Relaxed structures: amorphous As28Ge12Te45.6Se14.4

A learned potential made each cell by melting and quenching, and set its density. DFT then relaxed only the atoms.

A cell of the glass (As22Ge10Se11Te36), relaxed in r2SCAN-D3:
79
Lattice="13.7432 0 0 0 13.7432 0 0 0 13.7432" pbc="T T T"
Te 13.096 6.568 0.094
Ge 4.274 2.287 0.219
Se 4.925 6.064 0.175
Ge 4.615 13.527 0.241
Ge 0.715 1.461 0.348
As 5.931 9.969 0.254
As 12.027 4.196 0.473
Te 10.242 12.161 0.673
As 10.759 1.016 1.131
Te 7.847 3.593 1.322
Se 0.143 3.318 1.759
Te 2.819 9.122 2.034
Te 0.664 13.185 2.014
As 11.928 7.623 2.242
Se 10.299 5.904 2.546
Se 3.885 2.493 2.555
As 5.103 10.29 2.607
Te 8.574 9.485 2.805
Te 4.322 12.823 2.756
Te 3.359 5.022 3.082
Te 7.38 13.67 3.208
Te 9.854 1.27 3.618
As 0.15 6.951 3.668
Te 11.569 11.691 3.871
Ge 8.982 7.233 4.038
Te 0.334 1.314 4.1
Te 6.564 6.263 4.071
As 9.071 11.114 4.761
As 13.461 4.841 4.968
As 6.991 3.893 5.213
Te 0.039 8.937 5.334
Te 2.309 4.744 5.565
Te 2.773 9.379 5.593
Se 4.389 0.871 5.689
Ge 6.547 13.579 5.715
Te 1.095 12.994 5.83
As 10.333 7.533 6.07
Se 9.163 4.367 6.164
Te 6.155 11.008 6.238
As 12.416 12.105 6.328
As 11.36 0.582 6.691
As 9.992 9.872 6.728
Ge 0.856 1.887 7.204
Se 12.815 5.13 7.253
As 8.528 6.412 7.33
As 7.847 1.128 7.37
Te 5.524 4.338 7.391
Se 9.506 13.178 7.702
Ge 4.583 1.89 7.828
As 7.793 9.583 7.782
As 0.715 6.726 8.228
Te 2.793 9.355 8.482
Te 12.544 8.481 8.832
Te 12.671 1.122 8.865
Se 2.526 1.664 8.955
Te 0.482 10.738 8.977
Te 6.187 0.377 9.227
Te 9.874 6.303 9.584
Te 8.208 10.747 10.093
Te 3.082 4.804 10.224
Te 10.848 11.463 10.302
As 0.731 5.849 10.477
Te 6.112 8.006 10.552
Te 6.622 3.969 10.863
Te 9.891 3.227 11.525
As 8.053 6.507 11.51
Ge 4.156 6.665 11.682
Te 2.165 8.386 11.73
As 12.51 3.318 11.922
As 11.661 9.41 11.878
Se 12.769 0.981 12.486
Se 2.32 2.405 12.611
Te 2.743 12.353 12.608
Te 9.487 8.656 13.004
Ge 5.965 3.99 13.325
Ge 3.521 9.98 13.33
Te 6.829 12.309 13.332
As 8.783 1.723 13.473
Te 12.717 11.14 13.722

A cell of the glass (As22Ge9Se12Te36), relaxed in r2SCAN-D3:
79
Lattice="13.7541 0 0 0 13.7541 0 0 0 13.7541" pbc="T T T"
Te 13.46 7.544 0.106
As 2.824 9.401 0.233
As 4.247 13.019 0.452
Te 12.688 0.592 1.441
As 0.642 9.598 1.461
Te 10.351 9.204 1.566
Se 6.361 1.882 1.727
Te 10.273 2.046 1.697
As 3.995 1.423 1.765
Te 0.749 3.917 1.873
Ge 2.282 6.055 1.928
As 7.734 11.716 1.882
As 10.166 11.779 2.102
Te 8.088 5.529 2.37
Se 4.166 4.906 2.8
Te 5.381 8.919 2.848
Ge 7.25 0.111 3.039
Ge 5.883 6.435 3.461
Te 1.235 7.935 3.566
As 9.053 8.645 3.8
Se 3.787 0.639 4.16
Te 9.301 1.303 4.162
As 5.389 12.687 4.158
Te 12.649 12.975 4.156
Te 13.185 3.722 4.342
Te 9.354 4.925 4.74
Ge 3.567 8.825 4.702
Te 10.992 7.196 4.765
Te 9.111 10.995 5.057
Te 0.353 1.297 5.265
Se 2.861 11.013 5.306
As 3.142 3.565 5.619
As 6.142 6.411 5.928
Te 2.03 5.895 6.226
Te 5.671 3.887 6.289
Ge 6.01 12.577 6.549
As 4.047 7.468 6.722
Te 7.033 10.168 6.758
Te 12.795 10.945 6.764
Se 7.609 0.518 7.049
As 0.417 8.72 7.494
Se 11.18 0.7 7.583
As 2.903 10.982 7.724
Te 0.952 12.712 7.7
Te 2.191 2.508 7.893
Se 12.196 7.501 8.07
As 4.324 12.991 8.279
Se 8.686 6.586 8.618
Ge 9.257 13.429 8.57
Te 9.448 10.853 9.045
As 11.362 4.178 9.23
As 4.33 2.852 9.328
Ge 11.275 1.747 9.727
Te 3.768 5.338 9.926
As 7.088 7.778 9.915
Te 1.445 8.362 9.975
Te 12.016 11.087 10.034
Te 5.772 12.086 10.227
Ge 9.344 5.09 10.362
As 12.708 7.635 10.46
Se 9.217 0.898 10.632
Te 13.291 4.976 10.768
Te 13.422 0.907 10.876
Se 7.37 3.83 10.873
Ge 6.067 5.821 11.075
As 3.079 1.641 11.193
As 8.625 8.636 11.648
Te 1.902 10.842 11.946
Te 5.315 0.587 12.058
Te 9.859 6.485 12.506
Te 11.768 10.753 12.784
Te 12.927 2.56 13.002
Te 7.837 12.076 13.046
Te 3.724 3.253 13.103
Te 6.521 8.98 13.164
Se 5.771 6.452 13.369
As 2.275 7.026 13.364
As 10.484 12.845 13.603
Se 1.946 12.848 13.731

A cell of the glass (As22Ge10Se11Te36), relaxed in r2SCAN-D3:
79
Lattice="13.7432 0 0 0 13.7432 0 0 0 13.7432" pbc="T T T"
Te 11.075 9.685 0.057
As 12.406 4.284 0.349
Te 5.509 2.404 0.372
Se 13.593 9.619 0.409
Ge 0.51 7.329 0.846
As 10.187 3.434 1.143
Te 8.255 12.531 1.229
Te 4.228 0.114 1.25
Te 1.125 2.003 1.671
As 6.263 5.749 1.801
Te 4.112 9.919 1.865
Ge 12.767 0.423 2.066
Te 12.231 6.239 2.119
Ge 2.6 7.784 2.169
Te 3.736 5.436 2.563
Se 8.218 8.65 2.838
Te 10.838 1.808 3.11
Te 7.119 3.665 3.132
Te 13.104 11.885 3.336
Te 6.976 12.591 3.663
As 6.74 7.054 3.854
Te 0.525 4.4 4.341
Ge 7.591 10.188 4.536
Te 2.459 13.511 4.546
Te 2.08 8.624 4.581
As 8.26 5.381 4.88
Te 4.206 2.084 5.049
Te 11.817 7.892 5.18
As 9.951 12.588 5.269
Ge 0.414 6.78 5.401
Se 5.675 9.379 5.689
Te 12.54 12.728 5.888
Se 9.367 10.396 6.113
As 8.909 2.175 6.209
Ge 2.195 3.499 6.153
As 5.482 11.617 6.642
As 6.603 5.101 6.714
Te 11.437 2.679 6.777
Te 2.889 12.074 6.775
Se 3.32 5.328 7.179
As 8.785 13.649 7.194
Te 5.41 1.538 7.379
Ge 1.305 6.487 7.686
Te 1.195 1.769 7.844
Te 11.983 8.164 7.89
As 7.712 6.955 8.008
As 7.853 3.42 8.063
As 0.109 9.978 8.179
Se 2.11 8.602 8.433
Te 9.69 5.349 8.467
As 10.8 13.441 8.715
Se 5.575 10.755 8.875
Se 0.018 5.303 9.297
Te 10.93 2.221 9.461
Ge 1.359 3.379 9.865
As 4.355 12.489 10.042
Se 9.845 8.344 10.22
Te 6.378 6.897 10.363
Te 3.859 3.555 10.454
Te 0.148 12.657 10.562
As 13.525 10.063 10.655
Te 9.592 12.273 10.738
Ge 11.091 10.181 11.193
Te 6.234 13.71 11.413
Se 0.061 2.353 11.59
Te 7.745 4.146 11.949
As 8.188 8.007 11.925
Te 3.217 10.956 11.852
Te 11.432 5.648 12.034
Te 2.966 7.375 12.031
As 0.929 5.964 12.59
Te 9.53 2.067 12.739
As 1.818 1.323 12.961
Te 3.586 4.575 13.076
As 0.629 12.853 13.124
As 9.117 6.004 13.202
As 5.257 10.072 13.245
Se 12.099 13.583 13.623
Ge 5.985 12.428 13.668

A cell of the glass (As22Ge9Se11Te36), relaxed in r2SCAN-D3:
78
Lattice="13.6957 0 0 0 13.6957 0 0 0 13.6957" pbc="T T T"
As 0.466 12.404 0.042
As 2.071 2.33 0.086
Te 13.662 4.015 0.105
Ge 2.382 9.547 0.133
As 6.071 1.104 0.18
Te 3.715 4.364 0.326
Se 9.704 2.995 0.387
Ge 7.33 3.289 0.543
Se 0.084 10.068 0.489
Ge 1.676 5.964 0.688
Te 7.546 10.641 1.146
As 11.888 0.8 2.131
Se 9.326 6.91 2.149
Te 5.134 7.021 2.359
Te 3.643 9.394 2.421
Te 2.334 1.291 2.513
Te 9.301 0.497 2.649
Ge 7.453 8.342 2.59
Te 6.611 4.048 3.04
Te 1.229 6.874 3.122
Se 5.855 0.07 3.439
As 3.106 3.603 3.527
Ge 8.756 5.343 3.817
Te 10.97 10.717 3.79
Se 10.709 3.982 3.934
Te 0.563 4.283 3.873
Te 1.194 11.953 3.876
Ge 12.411 12.843 3.897
Te 7.324 12.004 4.619
Ge 9.909 1.87 4.773
Se 7.672 8.668 5.02
Ge 5.694 1.399 5.431
Se 3.817 2.871 5.786
As 1.154 10.149 5.871
Te 12 0.782 5.956
As 8.291 6.544 5.958
Se 4.378 6.732 6.009
Te 12.268 9.566 6
As 5.295 10.998 6.061
As 2.062 0.081 6.419
As 6.184 5.204 6.43
Te 7.996 2.085 6.58
As 4.515 13.284 6.666
Te 11.389 5.606 7.031
Te 0.184 4.363 7.52
Se 1.604 11.735 7.657
As 9.747 11.378 7.772
As 2.951 6.629 7.95
As 12.066 12.101 8.349
Te 6.501 11.169 8.398
Te 0.434 8.639 8.575
Te 2.361 1.499 8.721
As 6.511 5.309 8.923
As 10.198 9.218 8.95
As 4.879 13.206 9.097
Te 6.549 7.97 9.2
Te 3.782 8.687 9.302
As 10.563 6.101 9.418
Te 4.016 4.804 9.491
Te 6.541 1.505 9.601
As 12.402 10.103 9.876
As 8.95 12.338 9.936
Te 10.151 3.615 10.104
Se 11.065 13.471 10.12
Te 0.279 4.318 10.387
As 12.728 6.616 10.64
Te 0.631 0.721 10.709
As 1.046 11.897 11.38
Te 9.568 10.064 11.453
Te 4.759 1.74 11.698
Ge 9.595 4.642 12.403
Te 7.049 9.304 12.394
Te 3.456 11.51 12.438
Te 7.09 5.333 12.618
Se 2.314 7.487 12.639
Te 11.395 6.511 12.929
Te 7.971 13.303 13.118
Te 11.663 13.171 13.565

A cell of the glass (As22Ge9Se12Te36), relaxed in r2SCAN-D3:
79
Lattice="13.7541 0 0 0 13.7541 0 0 0 13.7541" pbc="T T T"
Te 11.593 9.166 0.334
Te 6.825 13.045 0.406
Te 10.964 3.596 0.629
As 8.51 11.037 0.613
As 4.493 11.898 0.739
Te 4.897 2.052 0.833
Ge 0.242 9.307 1.25
Te 8.7 2.252 1.333
Te 1.134 3.428 1.501
As 3.227 0.15 1.614
Se 10.252 12.24 1.806
Te 0.212 11.748 2.204
Ge 3.665 3.787 2.326
Te 7.326 5.756 2.324
Te 10.694 5.821 2.297
As 4.613 6.04 2.312
As 9.044 0.198 2.981
Te 0.735 7.421 3.009
Se 3.456 10.225 3.442
Te 13.22 1.254 3.657
Se 8.99 8.584 4.075
Te 6.575 11.633 4.226
As 10.761 4.15 4.32
Ge 1.32 10.816 4.349
Se 7.517 4.261 4.405
Te 13.421 3.882 4.636
Te 5.099 0.794 4.694
Te 10.854 0.549 4.855
Te 3.565 3.19 4.879
As 13.64 8.922 4.961
Se 5.447 7.804 5.155
As 4.753 10.108 5.517
Te 10.27 10.238 5.52
As 7.661 7.928 6.017
As 8.356 11.968 6.12
Te 1.181 12.597 6.189
As 7.96 5.485 6.434
Te 10.605 5.68 6.407
Te 1.657 8.394 6.907
Ge 5.973 0.952 7.17
Se 8.156 1.931 7.407
As 6.863 10.545 7.494
As 1.658 10.808 8.04
Te 12.034 2.566 8.112
As 0.975 2.684 8.065
Te 4.277 2.697 8.346
Te 5.337 12.48 8.394
Te 3.033 5.885 8.493
Te 11.154 12.286 8.652
Se 11.953 8.626 8.974
Ge 13.133 10.695 9.092
Ge 7.252 3.352 9.183
Te 6.194 7.836 9.384
As 8.169 9.588 9.396
Te 1.274 0.414 9.479
Ge 12.429 0.56 9.704
Se 12.988 5.353 9.826
As 1.491 4.4 9.889
Te 9.362 4.834 10.035
As 13.482 7.598 10.504
Se 6.776 1.526 10.865
As 4.518 2.001 10.907
Se 7.424 11.179 11.018
Ge 7.473 6.278 11.072
As 2.102 10.176 11.395
Se 13.685 11.143 11.431
Se 9.486 13.71 11.928
Te 3.577 12.462 11.975
Te 5.728 4.579 12.139
As 9.558 11.307 12.09
Te 11.859 0.718 12.261
Te 11.954 6.911 12.556
Te 1.463 2.425 12.679
Te 2.055 6.657 13.009
Te 8.284 7.725 13.104
Te 5.683 8.743 13.359
As 1.642 13.643 13.431
Ge 4.573 6.402 13.651
As 2.31 9.162 13.657

A cell of the glass (As22Ge10Se11Te36), relaxed in r2SCAN-D3:
79
Lattice="13.7432 0 0 0 13.7432 0 0 0 13.7432" pbc="T T T"
Ge 7.522 10.183 0.215
Ge 3.62 6.016 0.39
Te 2.981 2.227 0.554
As 11.343 7.45 0.76
Te 11.929 10.015 1.15
As 6.295 8.348 1.336
Te 2.352 11.728 1.312
Se 2.563 7.844 1.574
Te 4.944 12.99 1.807
Te 10.3 3.452 1.943
Te 5.425 5.041 2.018
Se 8.685 11.309 2.02
As 9.467 0.9 2.095
Ge 12.928 2.468 2.157
Te 8.496 7.414 2.553
Te 12.748 6.339 2.708
Te 11.861 13.737 2.715
Ge 3.721 3.242 2.864
As 6.767 11.649 3.342
As 5.5 9.49 3.365
As 3.189 6.913 3.72
Te 1.763 4.653 3.838
As 0.742 10.098 3.764
As 11.977 10.157 3.768
As 1.618 0.06 4.091
As 5.049 1.809 4.374
As 4.022 13.339 4.372
Te 11.306 7.76 4.603
Ge 7.385 8.476 4.637
Te 1.444 8.15 5.328
Se 0.968 11.862 5.413
Te 9.333 2.461 5.649
Te 12.071 2.518 5.709
Te 8.945 10.102 5.93
Se 6.36 4.675 5.969
Te 1.55 1.555 6.286
Se 6.939 13.54 6.334
As 3.958 4.68 6.412
Se 4.758 10.457 6.438
Ge 6.69 6.965 6.531
As 4.093 2.203 6.608
Te 12.738 4.929 6.915
Ge 6.929 11.287 7.156
Ge 8.833 0.658 7.479
Se 10.56 12.736 7.496
Te 4.688 8.219 7.678
As 9.212 4.888 8.468
Se 7.847 6.89 8.647
Te 3.713 5.053 9.021
Te 4.302 12.703 9.206
Te 11.058 7.963 9.258
Te 0.364 13.067 9.282
As 7.417 3.466 9.496
Te 0.977 8.025 9.497
Te 12.914 4.632 9.641
Ge 11.505 13.204 9.639
Te 6.784 11.383 9.758
As 8.461 1.235 9.871
Te 2.651 2.681 9.885
Se 10.84 1.753 10.042
As 2.651 10.023 10.03
Ge 9.374 10.098 10.147
As 10.579 5.606 10.421
Te 4.761 1.168 10.799
As 0.736 11.209 11.09
As 12.847 8.609 11.201
Se 10.858 11.67 11.33
Te 7.318 4.301 12.042
Te 4.703 6.987 11.957
Te 8.942 8.687 12.374
Te 3.595 9.453 12.434
Te 13.164 6.541 12.767
Te 1.593 13.026 12.791
Te 6.31 12.204 12.922
As 10.576 2.994 13.029
Te 13.039 2.192 13.161
As 9.452 0.795 13.318
Te 7.055 1.9 13.415
Se 1.855 4.437 13.651
